Relaxed point defects in LuGaN2 (Pna21)

Each is one defect in a periodic cell, named by the atoms that it adds and removes. Nearby atoms may have rearranged, and its site needn't be the most stable one. Unless it was free, the lattice is the bulk crystal's, which may come from another functional.

N in place of one Lu atom (Ga16Lu15N33, charge -1, atomic moments summing to 0.7 μB), loosely relaxed in r2SCAN:
64
Lattice="0 0 10.5344 -5.9604 -6.994 5.2672 5.9604 -6.994 5.2672" pbc="T T T"
Lu -0.513 -0.798 2.241
N -0.349 -4.274 4.697
N -0.588 -1.054 4.666
Lu 3.786 -4.488 5.238
Lu 0.627 -6.097 5.311
N -4.45 -5.611 5.296
Lu -2.453 -4.392 5.292
Ga 0.37 -2.578 5.367
N 0.325 -9.664 7.298
N -2.774 -7.754 7.273
N 3.246 -7.769 7.299
N 0.242 -2.666 7.332
N 0.616 -5.983 7.538
N -2.37 -4.491 7.515
N 3.618 -4.537 7.456
Lu -0.637 -7.815 7.858
Lu 2.385 -9.601 8.008
Ga -3.467 -6.078 8.011
Ga 2.572 -6.114 8.006
Ga -0.443 -4.364 8.008
Lu -3.568 -9.634 8.095
Lu -0.497 -0.752 8.164
N -0.093 -11.322 9.838
N -3.217 -6.255 9.979
N 2.684 -6.246 9.953
N -0.311 -4.341 9.953
N -0.59 -8.06 10.092
N -3.536 -9.596 10.328
N 2.447 -9.485 10.258
N -0.693 -1.151 10.323
Lu 0.594 -6.215 10.544
Lu -2.401 -4.329 10.54
Ga 0.488 -9.657 10.621
Ga 3.562 -7.862 10.616
Lu 3.491 -4.336 10.609
Ga 0.445 -2.688 10.624
Ga -2.494 -7.905 10.652
N 0.311 -9.715 12.565
N -2.645 -7.73 12.608
N 3.442 -7.705 12.58
N 0.408 -2.827 12.581
N 0.614 -6.054 12.796
N -2.395 -4.474 12.821
N 3.602 -4.435 12.866
Lu -3.569 -9.678 12.997
Ga -3.519 -6.071 13.024
Lu 2.431 -9.587 13.097
N 0.592 -12.962 13.212
Ga -0.441 -11.36 13.292
Lu -0.594 -7.857 13.258
Ga 2.576 -6.112 13.253
Ga -0.426 -4.405 13.276
N -3.676 -6.289 15.098
N -0.449 -11.154 15.249
N 2.696 -6.268 15.188
N -3.63 -9.524 15.273
N 2.288 -9.512 15.335
N -0.709 -7.87 15.493
Lu 0.526 -13.156 15.56
Ga 0.402 -9.583 15.9
Ga -2.656 -8.012 15.909
Ga 3.366 -7.952 15.885
N 0.603 -12.957 17.825
Ga -0.351 -11.386 18.461

N in place of one Lu atom (Ga16Lu15N33, charge -3, atomic moments summing to 0.7 μB), loosely relaxed in r2SCAN:
64
Lattice="0 0 10.5344 -5.9604 -6.994 5.2672 5.9604 -6.994 5.2672" pbc="T T T"
Lu -0.498 -0.79 2.19
N -0.608 -1.041 4.643
N -0.332 -4.236 4.685
Lu 0.546 -6.128 5.244
Lu 3.57 -4.514 5.341
Lu -2.436 -4.413 5.296
Ga 0.382 -2.555 5.334
N -2.668 -7.807 7.302
N 3.235 -7.754 7.284
N 0.233 -2.652 7.308
N 0.593 -5.983 7.457
N -2.367 -4.5 7.529
N 3.507 -4.5 7.578
Lu -0.567 -7.871 7.808
Lu -3.519 -9.667 8.015
Lu 2.429 -9.632 7.972
Ga -3.382 -6.138 8.011
Ga 2.506 -6.131 8.011
Ga -0.435 -4.369 7.968
Lu -0.505 -0.755 8.17
N -0.197 -11.1 9.889
N -0.269 -4.341 9.907
N -0.588 -7.971 10.045
N -3.174 -6.252 9.971
N 2.634 -6.276 9.955
N -3.565 -9.561 10.248
N 2.437 -9.475 10.199
N -0.707 -1.204 10.307
Lu -2.363 -4.351 10.526
Lu 3.552 -4.352 10.457
Ga 0.523 -9.468 10.625
Ga -2.492 -7.904 10.632
Ga 3.549 -7.874 10.599
Lu 0.576 -6.186 10.6
Ga 0.477 -2.699 10.612
N -0.339 -12.031 10.919
N 0.352 -9.649 12.551
N -2.633 -7.768 12.553
N 3.431 -7.727 12.571
N 0.43 -2.821 12.567
N -2.355 -4.454 12.746
N 0.58 -6.062 12.841
N 3.606 -4.503 12.759
Ga -0.357 -11.454 13.015
Lu -3.602 -9.627 13.081
Lu 2.44 -9.605 13.129
N 0.688 -13.072 13.242
Ga 2.561 -6.127 13.224
Lu -0.63 -7.88 13.321
Ga -3.439 -6.11 13.257
Ga -0.445 -4.38 13.28
N -0.38 -11.217 15.127
N -3.077 -6.252 15.108
N 2.608 -6.31 15.162
N 2.33 -9.554 15.348
N -3.595 -9.506 15.317
Lu 0.578 -13.167 15.547
N -0.589 -8.019 15.542
Ga 0.434 -9.674 15.888
Ga 3.35 -7.956 15.877
Ga -2.618 -7.885 15.882
N 0.646 -13.004 17.909
N 0.365 -9.775 17.853
Ga -0.381 -11.454 18.466

N in place of one Ga atom (Ga15Lu16N33, charge +2), loosely relaxed in r2SCAN:
64
Lattice="0 0 10.5344 -5.9604 -6.994 5.2672 5.9604 -6.994 5.2672" pbc="T T T"
Lu -0.603 -0.884 2.631
N -3.249 -6.25 4.708
N 2.716 -6.215 4.706
N -0.292 -4.283 4.695
N -0.615 -1.013 4.893
Lu 0.573 -6.218 5.217
Lu -2.363 -4.378 5.27
Lu 3.563 -4.275 5.251
Ga 0.47 -2.638 5.372
N 3.262 -7.771 7.34
N -2.575 -7.703 7.289
N 0.328 -2.727 7.306
N 0.598 -6.021 7.51
N 3.566 -4.453 7.465
N -2.379 -4.441 7.498
Lu -3.545 -9.573 7.865
Lu 2.311 -9.638 7.886
Ga 2.529 -6.087 7.949
Ga -3.421 -6.093 7.956
Ga -0.429 -4.383 7.974
Lu -0.586 -0.884 7.965
Lu -0.581 -7.812 8.131
N -3.409 -6.183 9.899
N 2.752 -6.163 9.908
N -0.328 -4.2 9.91
N -0.153 -11.041 10.1
N -3.592 -9.467 10.106
N 1.86 -9.844 10.239
N -0.593 -0.987 10.182
N -0.7 -7.673 10.338
Lu 0.63 -13.181 10.489
Ga -2.616 -7.802 10.61
Lu 0.644 -6.011 10.561
Lu -2.374 -4.387 10.591
Lu 3.651 -4.292 10.584
Ga 0.45 -2.609 10.646
Ga 3.557 -7.633 10.731
N 0.722 -10.27 10.788
N 0.431 -9.979 12.073
N 3.268 -7.778 12.593
N -2.72 -7.735 12.57
N 0.322 -2.744 12.582
N 0.602 -13.045 12.699
Lu -0.565 -7.901 12.788
N 0.631 -5.992 12.802
N 3.654 -4.468 12.879
N -2.386 -4.446 12.856
Ga -0.491 -11.51 13.171
Lu 2.392 -9.663 13.234
Lu -3.575 -9.61 13.244
Ga -3.384 -6.097 13.301
Ga 2.544 -6.085 13.311
Ga -0.419 -4.383 13.286
N -0.256 -11.219 15.069
N -0.582 -8.053 15.134
N -3.555 -9.509 15.491
N 2.402 -9.521 15.458
Ga 0.435 -9.556 15.83
Lu 0.563 -13.1 15.855
Ga -2.424 -7.892 15.867
Ga 3.429 -7.885 15.928
N 0.262 -9.676 17.778
N 0.595 -12.969 18.169
Ga -0.382 -11.316 18.491

N in place of one Ga atom (Ga15Lu16N33, charge +4, atomic moments summing to 1.5 μB), loosely relaxed in r2SCAN:
64
Lattice="0 0 10.5344 -5.9604 -6.994 5.2672 5.9604 -6.994 5.2672" pbc="T T T"
Lu -0.632 -0.872 2.561
N -0.294 -4.298 4.695
N -0.581 -0.989 4.836
Lu -2.402 -4.362 5.204
Lu 3.558 -4.328 5.182
Lu 0.586 -6.174 5.375
Ga 0.413 -2.636 5.392
N -2.64 -7.756 7.281
N 3.212 -7.77 7.303
N 0.317 -2.722 7.33
N -2.364 -4.464 7.432
N 3.558 -4.501 7.413
N 0.556 -6.075 7.672
Lu -3.61 -9.61 7.873
Lu 2.276 -9.589 7.968
Lu -0.63 -7.937 7.996
Ga -3.344 -6.094 7.959
Ga 2.535 -6.088 7.969
Ga -0.468 -4.37 8.007
Lu -0.575 -0.844 8
N -3.138 -6.248 9.922
N 2.726 -6.139 9.933
N -0.307 -4.248 9.95
N -0.161 -10.932 10.067
N -3.624 -9.52 10.135
N -0.578 -0.923 10.239
N 1.745 -9.717 10.319
N -0.328 -8.403 10.301
Lu 0.631 -6.157 10.469
Lu 0.631 -13.068 10.587
Lu -2.348 -4.313 10.644
Ga 0.453 -2.605 10.628
N 0.329 -9.714 10.722
Ga -2.688 -7.938 10.688
Ga 3.658 -7.541 10.734
N 0.233 -9.798 12.172
N 3.28 -7.779 12.562
N -2.654 -7.727 12.581
N 0.274 -2.755 12.566
N 0.597 -5.998 12.702
N 0.652 -13.032 12.806
N 3.621 -4.468 12.897
N -2.42 -4.4 12.93
Ga -0.497 -11.461 13.142
Lu 2.354 -9.688 13.116
Lu -0.556 -7.846 13.103
Lu -3.561 -9.65 13.215
Ga -3.429 -6.079 13.279
Ga 2.496 -6.104 13.275
Ga -0.426 -4.399 13.278
N -0.246 -11.204 15.044
N -3.281 -6.252 15.222
N 2.653 -6.236 15.203
N 2.406 -9.503 15.332
N -0.585 -7.982 15.318
N -3.564 -9.522 15.46
Lu 0.662 -13.1 15.715
Ga 0.482 -9.567 15.794
Lu -2.296 -11.272 15.866
Ga -2.496 -7.898 15.87
Ga 3.405 -7.887 15.88
N 0.288 -9.711 17.72
N 0.592 -12.947 18.06
Ga -0.405 -11.323 18.459

N in place of one Ga atom (Ga15Lu16N33, charge -2, atomic moments summing to 1.5 μB), loosely relaxed in r2SCAN:
64
Lattice="0 0 10.5344 -5.9604 -6.994 5.2672 5.9604 -6.994 5.2672" pbc="T T T"
Lu -0.597 -0.89 2.566
N -0.209 -4.266 4.627
N -0.506 -0.97 4.794
Lu 0.646 -6.152 5.233
Lu 3.614 -4.373 5.247
Ga 0.449 -2.593 5.333
Lu -2.243 -4.469 5.353
N -2.732 -7.741 7.246
N 3.244 -7.863 7.285
N 0.282 -2.747 7.283
N 0.63 -6.005 7.439
N 3.537 -4.551 7.49
N -2.345 -4.515 7.593
Lu -0.611 -7.843 7.837
Lu -3.558 -9.609 7.974
Ga 2.523 -6.184 7.965
Ga -3.46 -6.11 8.007
Ga -0.395 -4.426 8.013
Lu -0.546 -0.86 7.986
Lu 2.359 -9.699 8.131
N -0.369 -11.403 9.904
N -0.852 -7.626 9.915
N 2.696 -6.298 9.898
N -3.46 -6.169 9.935
N -0.253 -4.29 9.946
N -3.574 -9.49 10.193
N -0.602 -1.019 10.207
N 2.782 -9.621 10.273
Lu -2.403 -4.339 10.432
Lu 0.617 -13.119 10.514
Lu 3.493 -4.362 10.53
Ga 3.543 -7.904 10.598
Ga -2.599 -7.796 10.576
Lu 0.586 -6.237 10.566
Ga 0.473 -2.635 10.608
N 0.566 -9.016 11.753
N -2.715 -7.731 12.534
N 3.4 -7.685 12.549
N 0.362 -2.754 12.55
N 0.579 -13.002 12.746
N 0.133 -9.786 12.729
N -2.37 -4.461 12.702
N 0.598 -6.006 12.822
N 3.542 -4.451 12.755
Lu 2.427 -9.597 12.918
Lu -3.574 -9.646 13.078
Lu -0.678 -7.754 13.217
Ga -3.431 -6.068 13.21
Ga 2.56 -6.097 13.247
Ga -0.441 -4.373 13.227
Ga -0.548 -11.521 13.265
N -3.255 -6.24 15.132
N -0.41 -11.225 15.173
N 2.348 -9.502 15.223
N 2.705 -6.274 15.18
N -3.59 -9.494 15.312
N -0.611 -7.973 15.437
Lu 0.497 -13.084 15.848
Ga -2.565 -7.892 15.849
Ga 0.459 -9.62 15.859
Ga 3.388 -7.953 15.862
N 0.333 -9.767 17.801
N 0.599 -13.018 18.053
Ga -0.456 -11.372 18.56

N in place of one Ga atom (Ga15Lu16N33, charge -4), loosely relaxed in r2SCAN:
64
Lattice="0 0 10.5344 -5.9604 -6.994 5.2672 5.9604 -6.994 5.2672" pbc="T T T"
Lu -0.638 -0.837 2.605
N -0.125 -4.303 4.635
N -0.407 -0.873 4.828
Lu 0.603 -6.203 5.298
Lu -2.257 -4.553 5.332
Lu 3.479 -4.379 5.316
Ga 0.407 -2.581 5.342
N -2.707 -7.758 7.314
N 3.207 -7.841 7.307
N 0.259 -2.717 7.297
N 0.579 -6.011 7.529
N -2.371 -4.538 7.56
N 3.517 -4.526 7.556
Lu -3.603 -9.617 7.978
Lu -0.616 -7.867 7.998
Ga 2.514 -6.166 7.979
Ga -3.482 -6.102 8.01
Ga -0.457 -4.383 8.003
Lu -0.614 -0.842 8.032
Lu 2.327 -9.748 8.197
N -0.584 -11.416 9.886
N 2.668 -6.259 9.91
N -3.398 -6.157 9.939
N -0.31 -4.194 9.934
N 3.385 -9.48 10.145
N -0.766 -7.66 10.128
N -3.602 -9.464 10.178
N -0.611 -0.938 10.255
N 2.006 -10.174 10.357
Lu 0.591 -12.98 10.549
Lu 0.573 -6.103 10.55
Lu -2.434 -4.289 10.453
Lu 3.495 -4.346 10.542
Ga -2.595 -7.807 10.606
Ga 0.435 -2.567 10.642
Ga 3.669 -7.709 10.654
N -2.783 -7.757 12.546
N 3.327 -7.672 12.556
N 0.299 -2.721 12.579
Lu 2.247 -9.655 12.657
N -2.385 -4.502 12.736
N 3.475 -4.455 12.743
N 0.556 -12.96 12.782
N 0.595 -5.997 12.764
N 0.156 -9.671 12.859
Lu -3.603 -9.639 13.144
Lu -0.67 -7.826 13.116
Ga -0.498 -11.344 13.294
Ga -3.453 -6.104 13.259
Ga 2.503 -6.094 13.272
Ga -0.449 -4.385 13.253
N 2.34 -9.505 15.25
N -3.304 -6.33 15.164
N 2.634 -6.298 15.201
N -0.418 -11.249 15.265
N -3.62 -9.499 15.377
N -0.649 -7.971 15.418
Ga 0.444 -9.592 15.828
Lu 0.57 -13.038 15.905
Ga 3.348 -7.962 15.886
Ga -2.552 -7.916 15.896
N 0.285 -9.741 17.815
N 0.564 -13.003 18.115
Ga -0.526 -11.346 18.563

N in place of one Ga atom (Ga15Lu16N33, charge +3, atomic moments summing to 0.7 μB), loosely relaxed in r2SCAN:
64
Lattice="0 0 10.5344 -5.9604 -6.994 5.2672 5.9604 -6.994 5.2672" pbc="T T T"
Lu -0.595 -0.877 2.626
N 2.708 -6.227 4.701
N -0.298 -4.281 4.692
N -0.586 -0.985 4.895
Lu 0.577 -6.205 5.226
Lu -2.37 -4.374 5.261
Lu 3.547 -4.303 5.262
Ga 0.452 -2.64 5.378
N 3.267 -7.771 7.342
N -2.595 -7.712 7.274
N 0.325 -2.725 7.31
N 0.595 -6.021 7.516
N 3.57 -4.461 7.477
N -2.373 -4.438 7.494
Lu -3.555 -9.592 7.85
Lu 2.316 -9.639 7.88
Ga -3.399 -6.088 7.939
Ga 2.532 -6.094 7.948
Lu -0.598 -7.809 8.038
Ga -0.429 -4.379 7.971
Lu -0.58 -0.875 7.961
N -3.297 -6.208 9.9
N 2.746 -6.165 9.912
N -0.301 -4.219 9.917
N -0.18 -11.02 10.09
N -3.608 -9.497 10.103
N 1.841 -9.836 10.231
N -0.584 -0.98 10.186
N -0.768 -7.678 10.311
Lu 0.624 -13.165 10.498
Lu 0.677 -6.004 10.565
Lu -2.354 -4.35 10.591
Ga 0.451 -2.603 10.649
Ga -2.692 -7.877 10.661
Ga 3.588 -7.615 10.734
N 0.688 -10.239 10.774
N 0.393 -9.932 12.059
N 3.272 -7.78 12.585
N -2.713 -7.748 12.595
N 0.313 -2.748 12.581
N 0.624 -13.028 12.714
N 0.622 -6.007 12.796
Lu -0.572 -7.9 12.917
N 3.652 -4.479 12.872
N -2.385 -4.45 12.851
Ga -0.487 -11.501 13.173
Lu 2.389 -9.663 13.219
Lu -3.584 -9.634 13.264
Ga -3.39 -6.09 13.3
Ga 2.545 -6.093 13.308
Ga -0.422 -4.385 13.285
N -0.227 -11.222 15.069
N -0.588 -8.045 15.175
N -3.259 -6.249 15.239
N 2.404 -9.511 15.446
N -3.555 -9.524 15.502
Lu 0.62 -13.095 15.836
Lu -2.288 -11.29 15.846
Ga 0.45 -9.561 15.833
Ga -2.452 -7.896 15.861
Ga 3.436 -7.883 15.928
N 0.256 -9.668 17.78
N 0.602 -12.958 18.142
Ga -0.388 -11.318 18.486

N in place of one Ga atom (Ga15Lu16N33, charge +1, atomic moments summing to 0.7 μB), loosely relaxed in r2SCAN:
64
Lattice="0 0 10.5344 -5.9604 -6.994 5.2672 5.9604 -6.994 5.2672" pbc="T T T"
Lu -0.615 -0.885 2.635
N 2.731 -6.197 4.701
N -0.299 -4.283 4.685
N -0.652 -1.027 4.891
Lu 0.59 -6.207 5.202
Lu -2.369 -4.438 5.305
Lu 3.599 -4.257 5.26
Ga 0.452 -2.637 5.366
N 3.255 -7.781 7.327
N -2.565 -7.717 7.292
N 0.318 -2.724 7.305
N 0.604 -6.013 7.495
N -2.373 -4.476 7.524
N 3.582 -4.456 7.476
Lu -3.551 -9.578 7.869
Ga 2.537 -6.09 7.947
Lu 2.331 -9.646 7.975
Ga -3.425 -6.114 7.975
Ga -0.429 -4.386 7.979
Lu -0.592 -0.867 7.952
Lu -0.564 -7.811 8.13
N -3.43 -6.19 9.914
N 2.741 -6.18 9.904
N -0.336 -4.187 9.914
N -0.155 -11.023 10.063
N -3.6 -9.466 10.108
N -0.592 -0.968 10.173
N 1.987 -9.848 10.279
N -0.708 -7.639 10.327
Lu 0.61 -13.141 10.518
Ga -2.619 -7.802 10.612
Lu 0.641 -5.996 10.567
Lu -2.398 -4.374 10.567
Lu 3.649 -4.314 10.583
Ga 0.446 -2.592 10.641
Ga 3.462 -7.733 10.697
N 0.766 -10.279 10.807
N 0.418 -9.944 12.113
N -2.727 -7.75 12.571
N 3.269 -7.761 12.587
N 0.316 -2.74 12.578
N 0.599 -13.057 12.728
Lu -0.566 -7.909 12.789
N 0.637 -5.987 12.804
N -2.39 -4.462 12.828
N 3.663 -4.453 12.872
Ga -0.452 -11.467 13.174
Lu 2.399 -9.668 13.181
Lu -3.579 -9.623 13.24
Ga -3.404 -6.104 13.288
Ga 2.558 -6.074 13.304
Ga -0.432 -4.384 13.28
N -0.263 -11.21 15.088
N -0.581 -8.043 15.147
N -3.28 -6.282 15.229
N 2.402 -9.502 15.397
N -3.555 -9.525 15.489
Lu 0.53 -13.107 15.843
Ga 0.455 -9.551 15.834
Ga -2.431 -7.904 15.862
Ga 3.426 -7.884 15.913
N 0.312 -9.664 17.781
N 0.585 -12.958 18.138
Ga -0.365 -11.285 18.529

N in place of one Ga atom (Ga15Lu16N33, charge -1, atomic moments summing to 0.7 μB), loosely relaxed in r2SCAN:
64
Lattice="0 0 10.5344 -5.9604 -6.994 5.2672 5.9604 -6.994 5.2672" pbc="T T T"
Lu -0.612 -0.876 2.609
N -0.197 -4.298 4.651
N -0.493 -0.958 4.841
Lu 3.582 -4.37 5.221
Lu 0.621 -6.195 5.309
Lu -2.251 -4.462 5.336
Ga 0.466 -2.608 5.332
N 3.244 -7.862 7.282
N -2.649 -7.733 7.287
N 0.302 -2.763 7.283
N 3.53 -4.546 7.475
N 0.584 -6.07 7.556
N -2.358 -4.481 7.577
Lu -3.571 -9.613 7.911
Lu -0.543 -0.852 7.93
Lu -0.606 -7.906 8.039
Ga 2.527 -6.188 7.975
Ga -3.425 -6.097 7.992
Ga -0.418 -4.414 8.011
Lu 2.375 -9.706 8.114
N -0.384 -11.414 9.885
N 2.729 -6.272 9.908
N -3.362 -6.179 9.926
N -0.284 -4.258 9.942
N -3.577 -9.482 10.133
N -0.769 -7.756 10.247
N -0.611 -1.008 10.162
N 2.786 -9.599 10.265
Lu 0.599 -13.129 10.525
Lu 3.553 -4.352 10.548
Lu -2.408 -4.302 10.472
Ga 3.55 -7.89 10.607
Ga -2.642 -7.832 10.633
Lu 0.628 -6.136 10.558
Ga 0.448 -2.606 10.618
N 0.474 -9.164 11.42
N 0.087 -9.738 12.498
N -2.765 -7.755 12.577
N 3.367 -7.703 12.558
N 0.32 -2.733 12.561
N -2.366 -4.481 12.737
N 0.595 -12.994 12.766
N 0.621 -5.98 12.774
N 3.548 -4.463 12.763
Lu 2.405 -9.599 12.909
Lu -0.679 -7.714 13.117
Ga -0.56 -11.516 13.23
Lu -3.584 -9.667 13.161
Ga -3.455 -6.074 13.238
Ga -0.432 -4.375 13.249
Ga 2.553 -6.097 13.264
N -0.359 -11.191 15.117
N 2.337 -9.488 15.199
N -3.278 -6.251 15.162
N 2.665 -6.274 15.196
N -0.616 -7.977 15.328
N -3.586 -9.507 15.398
Lu 0.555 -13.065 15.795
Ga 0.459 -9.576 15.847
Ga 3.389 -7.945 15.849
Ga -2.524 -7.886 15.865
N 0.324 -9.735 17.802
N 0.603 -12.995 18
Ga -0.452 -11.38 18.542

N in place of one Ga atom (Ga15Lu16N33, charge -3, atomic moments summing to 0.7 μB), loosely relaxed in r2SCAN:
64
Lattice="0 0 10.5344 -5.9604 -6.994 5.2672 5.9604 -6.994 5.2672" pbc="T T T"
Lu -0.573 -0.869 2.528
N -0.232 -4.24 4.638
N -0.492 -0.974 4.764
Lu 0.703 -6.114 5.164
Lu 3.668 -4.374 5.282
Ga 0.444 -2.595 5.349
Lu -2.217 -4.503 5.416
N -2.796 -7.75 7.229
N 3.26 -7.887 7.285
N 0.286 -2.761 7.305
N 0.664 -5.988 7.356
N 3.559 -4.572 7.511
N -2.33 -4.518 7.648
Lu -0.605 -7.836 7.679
Lu -3.544 -9.626 7.997
Ga 2.517 -6.205 7.958
Ga -3.463 -6.107 8.012
Lu -0.558 -0.886 8.004
Ga -0.35 -4.47 8.052
Lu 2.379 -9.716 8.157
N -0.919 -7.666 9.735
N -0.33 -11.409 9.894
N 2.648 -6.364 9.891
N -3.48 -6.174 9.939
N -0.187 -4.41 9.997
N -3.574 -9.527 10.216
N -0.578 -1.055 10.225
N 2.814 -9.664 10.315
Lu -2.383 -4.341 10.35
Lu 0.645 -13.128 10.497
Ga -2.593 -7.808 10.546
Lu 3.452 -4.402 10.48
Ga 3.571 -7.925 10.587
Ga 0.488 -2.705 10.609
Lu 0.573 -6.527 10.703
N 0.508 -8.656 11.924
N -2.78 -7.712 12.484
N 3.409 -7.681 12.535
N 0.382 -2.747 12.555
N 0.587 -12.953 12.723
N -2.369 -4.456 12.659
N 3.557 -4.448 12.715
N -0.003 -9.589 12.838
Lu 2.307 -9.565 12.793
Lu -3.554 -9.649 13.039
N 0.601 -5.972 12.95
Ga -0.496 -11.417 13.242
Ga 2.58 -6.089 13.248
Ga -3.457 -6.046 13.164
Ga -0.446 -4.35 13.231
Lu -0.804 -7.663 13.371
N -3.225 -6.246 15.088
N -0.429 -11.219 15.178
N 2.345 -9.494 15.181
N 2.786 -6.265 15.179
N -3.586 -9.507 15.275
N -0.609 -7.942 15.592
Lu 0.48 -13.078 15.848
Ga 0.477 -9.625 15.846
Ga 3.395 -7.982 15.853
Ga -2.601 -7.91 15.856
N 0.376 -9.786 17.798
N 0.57 -13.027 18.052
Ga -0.455 -11.366 18.547

Lu in place of one N atom (Ga16Lu17N31, charge +2), loosely relaxed in r2SCAN:
64
Lattice="0 0 10.5344 -5.9604 -6.994 5.2672 5.9604 -6.994 5.2672" pbc="T T T"
N 0.212 -2.628 2.017
Lu -0.515 -0.694 2.714
N -0.161 -4.237 4.598
N 2.726 -6.198 4.677
N -3.363 -6.148 4.792
N -0.58 -0.921 4.967
Lu 0.622 -6.154 5.246
Lu -2.218 -4.259 5.151
Ga 0.538 -2.616 5.316
Lu 3.616 -4.354 5.434
N 0.229 -2.83 7.215
N 3.385 -7.621 7.317
N -2.5 -7.878 7.364
N 0.543 -6.029 7.468
N -2.533 -4.483 7.469
Lu -0.731 -0.969 7.509
N 3.312 -4.322 7.679
Lu 2.467 -9.566 7.785
Lu -3.6 -9.646 7.912
Lu -0.506 -7.887 7.998
Ga 2.443 -6.06 7.998
Ga -0.508 -4.439 7.964
Ga -3.432 -6.431 8.198
N -0.771 -1.187 9.824
N 2.618 -6.225 9.917
N -0.303 -4.282 9.903
N -0.2 -11.325 10.011
N 2.398 -9.522 10.036
N -3.182 -6.258 10.106
N -3.507 -9.502 10.163
N -0.577 -7.99 10.255
Ga 0.504 -9.513 10.549
Ga 3.329 -7.869 10.547
Lu 3.473 -4.318 10.543
Lu 0.582 -6.125 10.607
Lu -2.327 -4.363 10.634
Ga 0.355 -2.591 10.605
Ga -2.498 -7.93 10.736
Lu 1.3 -11.785 11.819
N 3.131 -7.74 12.483
N 0.486 -9.873 12.574
N -2.597 -7.758 12.674
N 0.608 -6.003 12.823
N 3.588 -4.473 12.783
N -2.326 -4.471 12.874
Lu -0.508 -7.939 13.165
Ga -0.373 -4.353 13.225
Lu -3.731 -9.516 13.301
Ga -3.272 -6.091 13.295
Ga 2.548 -6.071 13.273
Ga -0.764 -11.501 13.378
Lu 2.477 -9.536 13.443
N -0.391 -11.242 15.277
N -0.611 -7.988 15.386
N -3.657 -9.412 15.519
N 2.362 -9.514 15.646
Lu 0.657 -13.046 15.876
Ga 0.384 -9.594 15.944
Ga 3.452 -7.84 15.919
Ga -2.526 -7.843 15.959
N 0.353 -9.762 17.885
N 0.606 -13.077 18.127
Ga -0.489 -11.324 18.531
Lu 0.45 -13.404 20.275

Lu in place of one N atom (Ga16Lu17N31, charge +4), loosely relaxed in r2SCAN:
64
Lattice="0 0 10.5344 -5.9604 -6.994 5.2672 5.9604 -6.994 5.2672" pbc="T T T"
N 0.2 -2.663 2.041
Lu -0.59 -0.774 2.697
N -0.287 -4.378 4.638
N -0.584 -1.028 4.924
Lu 3.46 -4.53 4.993
Lu -2.35 -4.353 5.32
Ga 0.44 -2.66 5.345
Lu 0.709 -6.112 5.528
N 3.328 -7.648 7.26
N 0.289 -2.772 7.269
N -2.763 -7.72 7.381
N 0.427 -9.783 7.542
Lu 2.655 -9.68 7.636
N -2.419 -4.417 7.606
N 0.642 -5.983 7.698
Lu -0.636 -7.808 7.766
Lu -3.652 -9.633 7.857
Lu -0.699 -0.942 7.884
Ga -3.464 -6.054 8.011
Ga 2.637 -6.021 8.009
Ga -0.452 -4.366 8.035
Lu 2.283 -2.685 8.069
Ga 0.671 -9.593 9.59
N 2.52 -9.549 9.896
N -3.372 -6.243 9.946
N 2.771 -6.227 9.926
N -0.341 -11.176 10.039
N -0.578 -8.099 10.029
N -0.241 -4.26 9.955
N -3.58 -9.574 10.091
N -0.567 -0.952 10.122
Ga -2.696 -7.881 10.443
Lu 0.648 -13.121 10.535
Lu 0.632 -6.205 10.454
Lu -2.323 -4.445 10.466
Ga 3.437 -7.933 10.566
Ga 0.393 -2.586 10.649
Lu 3.56 -4.385 10.696
Lu -1.042 -9.503 11.708
N -2.535 -7.942 12.486
N 3.171 -7.892 12.499
N -2.267 -11.307 12.663
N 0.59 -5.993 12.68
N -2.281 -4.72 12.716
N 0.615 -12.957 12.792
N 3.551 -4.539 12.936
Ga 2.439 -6.246 13.192
Ga -3.554 -6.147 13.152
Ga -0.363 -4.328 13.205
Lu 2.234 -9.653 13.31
Ga -0.298 -11.373 13.463
Lu -1.067 -6.93 13.768
N 2.594 -6.413 15.105
N -3.145 -6.308 15.087
N -0.313 -11.222 15.407
N 2.415 -9.567 15.57
N -3.595 -9.55 15.574
N -0.575 -7.92 15.764
Lu 0.535 -13.157 15.878
Ga 3.485 -7.895 15.879
Ga 0.471 -9.578 16.007
Ga -2.605 -7.943 16.019
N 0.535 -13.078 18.114
Ga -0.485 -11.468 18.518

Lu in place of one N atom (Ga16Lu17N31, charge +6), loosely relaxed in r2SCAN:
64
Lattice="0 0 10.5344 -5.9604 -6.994 5.2672 5.9604 -6.994 5.2672" pbc="T T T"
N 0.248 -2.679 2.048
Lu -0.523 -0.796 2.675
N -0.248 -4.348 4.643
Lu 3.453 -4.582 4.937
N -0.535 -1 4.919
Lu -2.323 -4.329 5.32
Ga 0.483 -2.648 5.364
Lu 0.705 -6.12 5.501
N 3.393 -7.676 7.278
N 0.304 -2.773 7.278
N -2.799 -7.674 7.384
N 3.637 -4.342 7.359
N 0.412 -9.77 7.518
Lu 2.66 -9.69 7.637
N -2.396 -4.392 7.624
N 0.646 -6.006 7.68
Lu -0.661 -7.791 7.764
Lu -3.618 -9.617 7.882
Lu -0.693 -0.95 7.886
Ga 2.586 -6.109 8.019
Ga -3.469 -6.005 8.013
Ga -0.418 -4.371 8.045
Lu 2.274 -2.68 8.105
Ga 0.67 -9.562 9.584
N 2.512 -9.536 9.905
N -3.426 -6.199 9.945
N 2.811 -6.216 9.932
N -0.602 -8.088 10.033
N -0.2 -4.28 9.96
N -0.348 -11.14 10.057
N -3.481 -9.568 10.145
N -0.542 -0.965 10.127
Ga -2.718 -7.812 10.438
Lu 0.655 -13.109 10.459
Lu 0.655 -6.221 10.48
Lu -2.286 -4.45 10.488
Ga 3.471 -7.937 10.562
Lu 3.555 -4.368 10.741
Ga 0.414 -2.6 10.657
Lu -1.14 -9.511 11.641
N -2.532 -7.94 12.483
N 3.171 -7.948 12.503
N 0.61 -12.841 12.718
N 0.596 -6.027 12.699
N -2.257 -4.719 12.737
N 3.553 -4.563 12.968
Ga 2.44 -6.297 13.198
Ga -3.568 -6.113 13.152
Ga -0.325 -4.327 13.218
Lu 2.257 -9.692 13.336
Ga -0.659 -11.717 13.475
Lu -1.118 -6.873 13.767
N 2.587 -6.473 15.108
N -3.139 -6.286 15.083
N -0.331 -11.13 15.233
N -3.58 -9.55 15.605
N 2.428 -9.588 15.577
N -0.594 -7.921 15.732
Lu 0.513 -13.097 15.908
Ga 3.516 -7.917 15.888
Ga 0.477 -9.541 16.005
Ga -2.618 -7.925 16.019
N 0.521 -13.048 18.14
Ga -0.487 -11.438 18.548
